Relaxed structures from a DFT study of CH3N(CH3)CH2CHN(CH2)CH3 adsorbed on Si-terminated NiSi2(111)

They can include metastable forms and reference structures, such as a clean host or a free molecule. Learned potentials proposed many of the starting structures, and made any amorphous part.

A slab (C6H14N2Ni36Si72), relaxed in rev-vdW-DF2 with the first 54 atoms held:
130
Lattice="11.5344 0 0 -5.7672 9.9891 0 0 0 27.5" pbc="T T F"
Si 0 2.22 6
Si 3.845 2.22 6
Si 7.69 2.22 6
Si -1.922 5.55 6
Si 1.922 5.55 6
Si 5.767 5.55 6
Si -3.845 8.879 6
Si 0 8.879 6
Si 3.845 8.879 6
Ni 1.922 1.11 6.785
Ni 5.767 1.11 6.785
Ni 9.612 1.11 6.785
Ni 0 4.44 6.785
Ni 3.845 4.44 6.785
Ni 7.69 4.44 6.785
Ni -1.922 7.769 6.785
Ni 1.922 7.769 6.785
Ni 5.767 7.769 6.785
Si 0 0 7.57
Si 3.845 0 7.57
Si 7.69 0 7.57
Si -1.922 3.33 7.57
Si 1.922 3.33 7.57
Si 5.767 3.33 7.57
Si -3.845 6.659 7.57
Si 0 6.659 7.57
Si 3.845 6.659 7.57
Si 1.922 1.11 9.139
Si 5.767 1.11 9.139
Si 9.612 1.11 9.139
Si 0 4.44 9.139
Si 3.845 4.44 9.139
Si 7.69 4.44 9.139
Si -1.922 7.769 9.139
Si 1.922 7.769 9.139
Si 5.767 7.769 9.139
Ni 0 0 9.924
Ni 3.845 0 9.924
Ni 7.69 0 9.924
Ni -1.922 3.33 9.924
Ni 1.922 3.33 9.924
Ni 5.767 3.33 9.924
Ni -3.845 6.659 9.924
Ni 0 6.659 9.924
Ni 3.845 6.659 9.924
Si 0 2.22 10.709
Si 3.845 2.22 10.709
Si 7.69 2.22 10.709
Si -1.922 5.55 10.709
Si 1.922 5.55 10.709
Si 5.767 5.55 10.709
Si -3.845 8.879 10.709
Si 0 8.879 10.709
Si 3.845 8.879 10.709
Si -1.891 3.305 12.28
Si 1.955 3.315 12.28
Si 5.799 3.303 12.28
Si -3.812 6.65 12.278
Si 0.031 6.655 12.267
Si 3.877 6.652 12.273
Si 1.955 9.948 12.271
Si -5.731 9.974 12.279
Si -1.889 9.973 12.277
Ni 7.72 2.153 13.036
Ni -1.873 5.548 13.045
Ni 1.949 5.55 13.045
Ni 0.036 2.204 13.059
Ni 3.88 2.196 13.068
Ni 5.792 5.539 13.051
Ni -3.805 8.865 13.062
Ni 0.029 8.859 13.087
Ni 3.888 8.861 13.082
Si 7.729 4.401 13.714
Si 0.042 4.425 13.835
Si 3.868 4.425 13.805
Si 1.959 1.088 13.859
Si 5.796 1.086 13.877
Si 9.66 1.089 13.874
Si -1.894 7.752 13.873
Si 1.961 7.759 13.867
Si 5.817 7.751 13.86
Si 7.74 2.128 15.437
Si -1.877 5.531 15.436
Si 5.827 5.513 15.45
Si 1.962 5.551 15.424
Si 0.077 2.192 15.45
Si 3.899 2.199 15.473
Si -3.786 8.863 15.464
Si 0.033 8.853 15.475
Si 3.924 8.855 15.472
Ni 7.755 4.332 15.934
Ni 0.048 4.425 16.135
Ni 3.872 4.435 16.078
Ni 1.981 1.089 16.17
Ni 5.807 1.091 16.203
Ni 9.695 1.101 16.202
Ni -1.898 7.72 16.194
Ni 5.857 7.728 16.166
Ni 1.981 7.764 16.178
Si 1.982 3.327 16.866
Si -1.905 3.369 16.864
Si 5.851 3.376 16.892
Si 7.728 6.457 16.918
Si 0.051 6.635 16.895
Si 3.922 6.624 16.896
Si -5.698 9.946 16.919
Si -1.878 9.951 16.919
Si 1.977 9.979 16.905
H 7.782 2.367 18.807
C 5.775 3.913 18.767
C 7.599 5.746 18.77
N -2.092 3.699 18.904
H 4.691 3.914 18.972
N 6.257 5.256 19.055
H -1.847 5.764 19.139
H -0.26 2.675 19.208
H -0.118 4.454 19.169
C -2.663 5.048 19.332
H 7.663 6.696 19.335
H 9.29 1.649 19.384
C 8.662 2.546 19.429
H 6.198 3.136 19.433
C -0.733 3.617 19.519
H 4.552 5.67 20.205
C 5.638 5.844 20.236
H 5.803 6.932 20.245
H -2.775 4.958 20.43
H 8.361 2.745 20.471
H -0.829 3.642 20.618
H 6.026 5.418 21.188

A slab (C6H14N2Ni36Si72), relaxed in rev-vdW-DF2 with the first 54 atoms held:
130
Lattice="11.5344 0 0 -5.7672 9.9891 0 0 0 27.5" pbc="T T F"
Si 0 2.22 6
Si 3.845 2.22 6
Si 7.69 2.22 6
Si -1.922 5.55 6
Si 1.922 5.55 6
Si 5.767 5.55 6
Si -3.845 8.879 6
Si 0 8.879 6
Si 3.845 8.879 6
Ni 1.922 1.11 6.785
Ni 5.767 1.11 6.785
Ni 9.612 1.11 6.785
Ni 0 4.44 6.785
Ni 3.845 4.44 6.785
Ni 7.69 4.44 6.785
Ni -1.922 7.769 6.785
Ni 1.922 7.769 6.785
Ni 5.767 7.769 6.785
Si 0 0 7.57
Si 3.845 0 7.57
Si 7.69 0 7.57
Si -1.922 3.33 7.57
Si 1.922 3.33 7.57
Si 5.767 3.33 7.57
Si -3.845 6.659 7.57
Si 0 6.659 7.57
Si 3.845 6.659 7.57
Si 1.922 1.11 9.139
Si 5.767 1.11 9.139
Si 9.612 1.11 9.139
Si 0 4.44 9.139
Si 3.845 4.44 9.139
Si 7.69 4.44 9.139
Si -1.922 7.769 9.139
Si 1.922 7.769 9.139
Si 5.767 7.769 9.139
Ni 0 0 9.924
Ni 3.845 0 9.924
Ni 7.69 0 9.924
Ni -1.922 3.33 9.924
Ni 1.922 3.33 9.924
Ni 5.767 3.33 9.924
Ni -3.845 6.659 9.924
Ni 0 6.659 9.924
Ni 3.845 6.659 9.924
Si 0 2.22 10.709
Si 3.845 2.22 10.709
Si 7.69 2.22 10.709
Si -1.922 5.55 10.709
Si 1.922 5.55 10.709
Si 5.767 5.55 10.709
Si -3.845 8.879 10.709
Si 0 8.879 10.709
Si 3.845 8.879 10.709
Si -1.881 3.313 12.28
Si 1.955 3.308 12.275
Si 5.793 3.309 12.278
Si -3.811 6.64 12.277
Si 0.043 6.641 12.267
Si 3.867 6.64 12.268
Si -5.732 9.969 12.279
Si -1.889 9.964 12.279
Si 1.957 9.975 12.273
Ni 5.782 5.536 13.048
Ni 3.872 8.854 13.048
Ni 0.039 2.202 13.064
Ni 3.876 2.194 13.056
Ni 7.726 2.203 13.069
Ni -1.865 5.538 13.051
Ni 1.955 5.524 13.076
Ni -3.81 8.851 13.064
Ni 0.051 8.854 13.058
Si 5.801 1.085 13.835
Si 9.654 1.082 13.827
Si 7.728 4.436 13.76
Si 5.794 7.751 13.85
Si 1.961 1.082 13.859
Si 0.038 4.413 13.876
Si 3.881 4.407 13.857
Si 1.966 7.74 13.878
Si -1.871 7.755 13.853
Si -1.844 5.536 15.448
Si 5.806 5.527 15.447
Si 0.082 8.846 15.443
Si 3.893 8.838 15.431
Si 0.065 2.176 15.467
Si 3.896 2.171 15.459
Si 7.747 2.203 15.47
Si 1.973 5.485 15.463
Si -3.782 8.838 15.451
Ni 7.75 4.468 15.999
Ni 5.828 1.076 16.12
Ni 9.67 1.062 16.107
Ni 1.979 1.058 16.168
Ni 0.038 4.383 16.193
Ni 3.907 4.373 16.156
Ni 1.993 7.708 16.195
Ni 5.813 7.747 16.157
Ni -1.836 7.759 16.16
Si 1.98 3.289 16.913
Si 5.916 3.318 16.926
Si 9.583 3.288 16.909
Si -3.779 6.621 16.867
Si 0.053 6.606 16.898
Si 3.934 6.584 16.895
Si -5.729 9.958 16.887
Si -1.844 9.97 16.89
Si 1.982 9.982 16.888
C 6.459 3.233 18.831
C 8.995 3.232 18.78
N 7.735 2.53 18.972
H 8.991 4.275 19.149
H 7.193 5.242 19.172
H 5.701 2.558 19.261
H 9.782 2.697 19.334
H 3.835 3.644 19.456
N 5.153 5.297 19.495
C 6.418 4.571 19.579
H 6.095 7.17 19.661
H 6.872 0.881 19.949
H 8.651 0.905 19.94
C 7.754 1.532 20.039
C 4.028 4.552 20.044
H 3.121 5.172 19.991
H 4.35 7.169 20.02
C 5.284 6.6 20.139
H 6.685 4.376 20.65
H 7.755 1.992 21.051
H 4.199 4.264 21.105
H 5.505 6.506 21.225

A slab (C6H14N2Ni36Si72), relaxed in rev-vdW-DF2 with the first 54 atoms held:
130
Lattice="11.5344 0 0 -5.7672 9.9891 0 0 0 27.5" pbc="T T F"
Si 0 2.22 6
Si 3.845 2.22 6
Si 7.69 2.22 6
Si -1.922 5.55 6
Si 1.922 5.55 6
Si 5.767 5.55 6
Si -3.845 8.879 6
Si 0 8.879 6
Si 3.845 8.879 6
Ni 1.922 1.11 6.785
Ni 5.767 1.11 6.785
Ni 9.612 1.11 6.785
Ni 0 4.44 6.785
Ni 3.845 4.44 6.785
Ni 7.69 4.44 6.785
Ni -1.922 7.769 6.785
Ni 1.922 7.769 6.785
Ni 5.767 7.769 6.785
Si 0 0 7.57
Si 3.845 0 7.57
Si 7.69 0 7.57
Si -1.922 3.33 7.57
Si 1.922 3.33 7.57
Si 5.767 3.33 7.57
Si -3.845 6.659 7.57
Si 0 6.659 7.57
Si 3.845 6.659 7.57
Si 1.922 1.11 9.139
Si 5.767 1.11 9.139
Si 9.612 1.11 9.139
Si 0 4.44 9.139
Si 3.845 4.44 9.139
Si 7.69 4.44 9.139
Si -1.922 7.769 9.139
Si 1.922 7.769 9.139
Si 5.767 7.769 9.139
Ni 0 0 9.924
Ni 3.845 0 9.924
Ni 7.69 0 9.924
Ni -1.922 3.33 9.924
Ni 1.922 3.33 9.924
Ni 5.767 3.33 9.924
Ni -3.845 6.659 9.924
Ni 0 6.659 9.924
Ni 3.845 6.659 9.924
Si 0 2.22 10.709
Si 3.845 2.22 10.709
Si 7.69 2.22 10.709
Si -1.922 5.55 10.709
Si 1.922 5.55 10.709
Si 5.767 5.55 10.709
Si -3.845 8.879 10.709
Si 0 8.879 10.709
Si 3.845 8.879 10.709
Si -1.898 3.305 12.274
Si 1.952 3.311 12.28
Si 5.797 3.312 12.279
Si -3.819 6.636 12.278
Si 0.041 6.645 12.28
Si 3.874 6.64 12.277
Si -5.745 9.962 12.266
Si -1.883 9.973 12.28
Si 1.975 9.981 12.271
Ni 0.023 2.183 13.045
Ni -3.83 8.863 13.045
Ni 0.077 8.881 13.037
Ni 3.877 2.2 13.059
Ni 7.722 2.205 13.081
Ni -1.891 5.515 13.052
Ni 1.959 5.531 13.068
Ni 5.796 5.53 13.061
Ni 3.885 8.853 13.087
Si -1.871 7.76 13.714
Si 1.953 1.091 13.835
Si 0.038 4.404 13.806
Si 5.801 1.097 13.876
Si 9.64 1.084 13.867
Si 3.883 4.418 13.859
Si 7.718 4.426 13.86
Si 1.967 7.741 13.876
Si 5.808 7.738 13.872
Si 0.036 2.158 15.424
Si -1.863 5.522 15.449
Si -3.793 8.832 15.437
Si 0.113 8.873 15.437
Si 3.887 2.205 15.451
Si 7.729 2.205 15.471
Si 1.971 5.51 15.472
Si 5.808 5.513 15.464
Si 3.907 8.825 15.475
Ni -1.804 7.783 15.934
Ni 1.969 1.063 16.136
Ni 0.047 4.37 16.079
Ni 5.793 1.09 16.201
Ni 9.645 1.065 16.178
Ni 3.891 4.405 16.169
Ni 7.738 4.441 16.165
Ni 1.976 7.714 16.203
Ni 5.855 7.718 16.193
Si -1.874 3.319 16.895
Si 1.951 3.289 16.867
Si 5.824 3.318 16.916
Si -0.023 6.612 16.89
Si 3.913 6.625 16.922
Si -3.633 6.699 16.917
Si -1.908 9.889 16.866
Si 1.961 9.946 16.904
Si -5.715 9.951 16.895
C -0.456 6.289 18.767
C -2.955 6.949 18.77
H -0.117 8.803 18.812
N -2.104 9.569 18.905
H 0.088 5.353 18.977
N -1.86 6.03 19.049
H -4.013 8.747 19.145
H 2.022 0.912 19.163
H 3.632 1.679 19.207
H 7.726 6.529 19.335
C -2.984 8.399 19.334
H 5.512 0.478 19.388
H 0 7.049 19.43
C -0.716 9.474 19.433
C 3.053 0.798 19.517
H -1.371 4.329 20.175
H 8.444 4.778 20.211
C -2.066 5.18 20.215
H -2.847 8.345 20.432
H -0.737 9.113 20.474
H 3.075 0.704 20.616
H -1.899 5.715 21.177

A slab (C6H14N2Ni36Si72), relaxed in rev-vdW-DF2 with the first 54 atoms held:
130
Lattice="11.5344 0 0 -5.7672 9.9891 0 0 0 27.5" pbc="T T F"
Si 0 2.22 6
Si 3.845 2.22 6
Si 7.69 2.22 6
Si -1.922 5.55 6
Si 1.922 5.55 6
Si 5.767 5.55 6
Si -3.845 8.879 6
Si 0 8.879 6
Si 3.845 8.879 6
Ni 1.922 1.11 6.785
Ni 5.767 1.11 6.785
Ni 9.612 1.11 6.785
Ni 0 4.44 6.785
Ni 3.845 4.44 6.785
Ni 7.69 4.44 6.785
Ni -1.922 7.769 6.785
Ni 1.922 7.769 6.785
Ni 5.767 7.769 6.785
Si 0 0 7.57
Si 3.845 0 7.57
Si 7.69 0 7.57
Si -1.922 3.33 7.57
Si 1.922 3.33 7.57
Si 5.767 3.33 7.57
Si -3.845 6.659 7.57
Si 0 6.659 7.57
Si 3.845 6.659 7.57
Si 1.922 1.11 9.139
Si 5.767 1.11 9.139
Si 9.612 1.11 9.139
Si 0 4.44 9.139
Si 3.845 4.44 9.139
Si 7.69 4.44 9.139
Si -1.922 7.769 9.139
Si 1.922 7.769 9.139
Si 5.767 7.769 9.139
Ni 0 0 9.924
Ni 3.845 0 9.924
Ni 7.69 0 9.924
Ni -1.922 3.33 9.924
Ni 1.922 3.33 9.924
Ni 5.767 3.33 9.924
Ni -3.845 6.659 9.924
Ni 0 6.659 9.924
Ni 3.845 6.659 9.924
Si 0 2.22 10.709
Si 3.845 2.22 10.709
Si 7.69 2.22 10.709
Si -1.922 5.55 10.709
Si 1.922 5.55 10.709
Si 5.767 5.55 10.709
Si -3.845 8.879 10.709
Si 0 8.879 10.709
Si 3.845 8.879 10.709
Si -1.892 3.308 12.274
Si 1.953 3.317 12.268
Si 5.798 3.316 12.278
Si -3.811 6.644 12.278
Si 0.038 6.633 12.267
Si 3.878 6.643 12.275
Si -5.733 9.968 12.279
Si -1.889 9.97 12.276
Si 1.957 9.964 12.279
Ni 0.037 8.837 13.048
Ni 0.036 2.208 13.053
Ni 3.868 2.211 13.054
Ni 7.723 2.197 13.069
Ni -1.879 5.524 13.051
Ni 1.961 5.53 13.073
Ni 5.8 5.533 13.058
Ni -3.804 8.864 13.065
Ni 3.879 8.855 13.064
Si 5.793 1.077 13.769
Si 9.656 1.085 13.836
Si 7.729 4.424 13.828
Si 1.953 1.093 13.853
Si 0.042 4.42 13.863
Si 3.887 4.422 13.866
Si -1.885 7.738 13.853
Si 1.962 7.751 13.87
Si 5.807 7.752 13.859
Si 0.067 2.2 15.433
Si -1.856 5.513 15.431
Si 3.894 2.192 15.453
Si 7.746 2.178 15.473
Si 1.997 5.535 15.456
Si 5.829 5.534 15.456
Si 0.054 8.829 15.451
Si -3.777 8.853 15.455
Si 3.907 8.852 15.472
Ni 5.798 1.048 16.01
Ni 9.693 1.087 16.123
Ni 7.755 4.416 16.11
Ni 1.973 1.085 16.161
Ni 0.075 4.417 16.174
Ni 3.921 4.413 16.174
Ni -1.872 7.716 16.16
Ni 5.835 7.748 16.166
Ni 1.984 7.764 16.176
Si 5.86 3.245 16.89
Si -1.881 3.293 16.869
Si 2 3.303 16.89
Si -3.788 6.611 16.891
Si 0.066 6.644 16.882
Si 3.904 6.634 16.9
Si -5.713 9.97 16.883
Si -1.841 9.962 16.894
Si 7.737 0.055 16.968
C 6.102 2.721 18.765
C 7.48 0.658 18.883
H 5.263 2.043 19.014
N 7.39 2.102 18.998
H 6.504 0.211 19.16
H 9.561 0.509 19.424
H 6.008 3.628 19.383
H 0.908 8.13 19.512
N 2.97 8.61 19.554
C 8.602 0.06 19.731
H 8.212 3.894 19.681
H 5.065 8.666 19.743
H 9.27 2.499 19.9
C 8.226 2.829 19.949
H 1.996 6.784 19.878
H 4.329 7.06 19.96
C 1.827 7.857 20.05
C 4.204 8.133 20.169
H 8.442 0.313 20.808
H 7.862 2.723 20.993
H 1.663 8.021 21.139
H 4.203 8.276 21.274

A slab (C6H14N2Ni36Si72), relaxed in rev-vdW-DF2 with the first 54 atoms held:
130
Lattice="11.5344 0 0 -5.7672 9.9891 0 0 0 27.5" pbc="T T F"
Si 0 2.22 6
Si 3.845 2.22 6
Si 7.69 2.22 6
Si -1.922 5.55 6
Si 1.922 5.55 6
Si 5.767 5.55 6
Si -3.845 8.879 6
Si 0 8.879 6
Si 3.845 8.879 6
Ni 1.922 1.11 6.785
Ni 5.767 1.11 6.785
Ni 9.612 1.11 6.785
Ni 0 4.44 6.785
Ni 3.845 4.44 6.785
Ni 7.69 4.44 6.785
Ni -1.922 7.769 6.785
Ni 1.922 7.769 6.785
Ni 5.767 7.769 6.785
Si 0 0 7.57
Si 3.845 0 7.57
Si 7.69 0 7.57
Si -1.922 3.33 7.57
Si 1.922 3.33 7.57
Si 5.767 3.33 7.57
Si -3.845 6.659 7.57
Si 0 6.659 7.57
Si 3.845 6.659 7.57
Si 1.922 1.11 9.139
Si 5.767 1.11 9.139
Si 9.612 1.11 9.139
Si 0 4.44 9.139
Si 3.845 4.44 9.139
Si 7.69 4.44 9.139
Si -1.922 7.769 9.139
Si 1.922 7.769 9.139
Si 5.767 7.769 9.139
Ni 0 0 9.924
Ni 3.845 0 9.924
Ni 7.69 0 9.924
Ni -1.922 3.33 9.924
Ni 1.922 3.33 9.924
Ni 5.767 3.33 9.924
Ni -3.845 6.659 9.924
Ni 0 6.659 9.924
Ni 3.845 6.659 9.924
Si 0 2.22 10.709
Si 3.845 2.22 10.709
Si 7.69 2.22 10.709
Si -1.922 5.55 10.709
Si 1.922 5.55 10.709
Si 5.767 5.55 10.709
Si -3.845 8.879 10.709
Si 0 8.879 10.709
Si 3.845 8.879 10.709
Si -1.889 3.31 12.271
Si 1.956 3.309 12.269
Si 5.803 3.314 12.275
Si -3.815 6.637 12.277
Si 0.021 6.635 12.269
Si 3.878 6.638 12.274
Si -5.73 9.969 12.273
Si -1.888 9.97 12.271
Si 1.96 9.978 12.279
Ni 1.944 5.529 13.048
Ni 0.04 8.853 13.048
Ni 0.041 2.2 13.057
Ni 3.88 2.198 13.061
Ni 7.728 2.217 13.083
Ni -1.897 5.518 13.077
Ni 5.803 5.528 13.072
Ni -3.804 8.86 13.06
Ni 3.887 8.857 13.064
Si 1.959 1.087 13.843
Si 5.806 1.085 13.819
Si 9.654 1.093 13.84
Si 0.032 4.413 13.848
Si 3.872 4.42 13.816
Si -1.882 7.743 13.835
Si 1.964 7.744 13.831
Si 7.719 4.426 13.906
Si 5.817 7.748 13.859
Si 0.056 2.195 15.432
Si 3.889 2.177 15.447
Si 1.962 5.52 15.421
Si 0.056 8.847 15.417
Si 3.917 8.835 15.44
Si -3.775 8.867 15.447
Si 7.759 2.208 15.475
Si -1.878 5.499 15.462
Si 5.796 5.522 15.469
Ni 5.832 1.073 16.104
Ni 9.675 1.08 16.139
Ni 3.861 4.411 16.099
Ni -1.858 7.734 16.134
Ni 1.991 7.731 16.137
Ni 1.973 1.082 16.156
Ni 0.042 4.405 16.162
Ni 5.851 7.733 16.174
Ni 7.718 4.432 16.252
Si 0.072 6.636 16.843
Si 1.978 9.943 16.837
Si -1.865 3.291 16.931
Si 1.972 3.305 16.882
Si 5.765 3.291 16.871
Si 3.903 6.621 16.907
Si -3.756 6.661 16.924
Si -5.72 9.969 16.858
Si -1.851 9.963 16.902
H 7.402 1.433 18.853
C 5.487 3.299 18.864
H 6.015 5.857 19.028
N -3.671 6.826 19.046
H -3.623 8.937 18.978
H 4.916 2.398 19.125
H 4.881 4.186 19.083
H -1.802 5.806 19.073
H -1.716 7.571 19.244
H 6.283 8.226 19.196
N 6.749 3.315 19.544
C 7.544 4.387 19.497
C -2.281 6.679 19.536
C -4.195 8.143 19.481
C 6.971 5.761 19.567
C 7.335 2.007 19.798
H 8.554 4.226 19.872
H 8.338 2.117 20.225
H 6.689 1.447 20.489
H 6.768 5.999 20.638
H -2.285 6.578 20.636
H -4.085 8.244 20.574
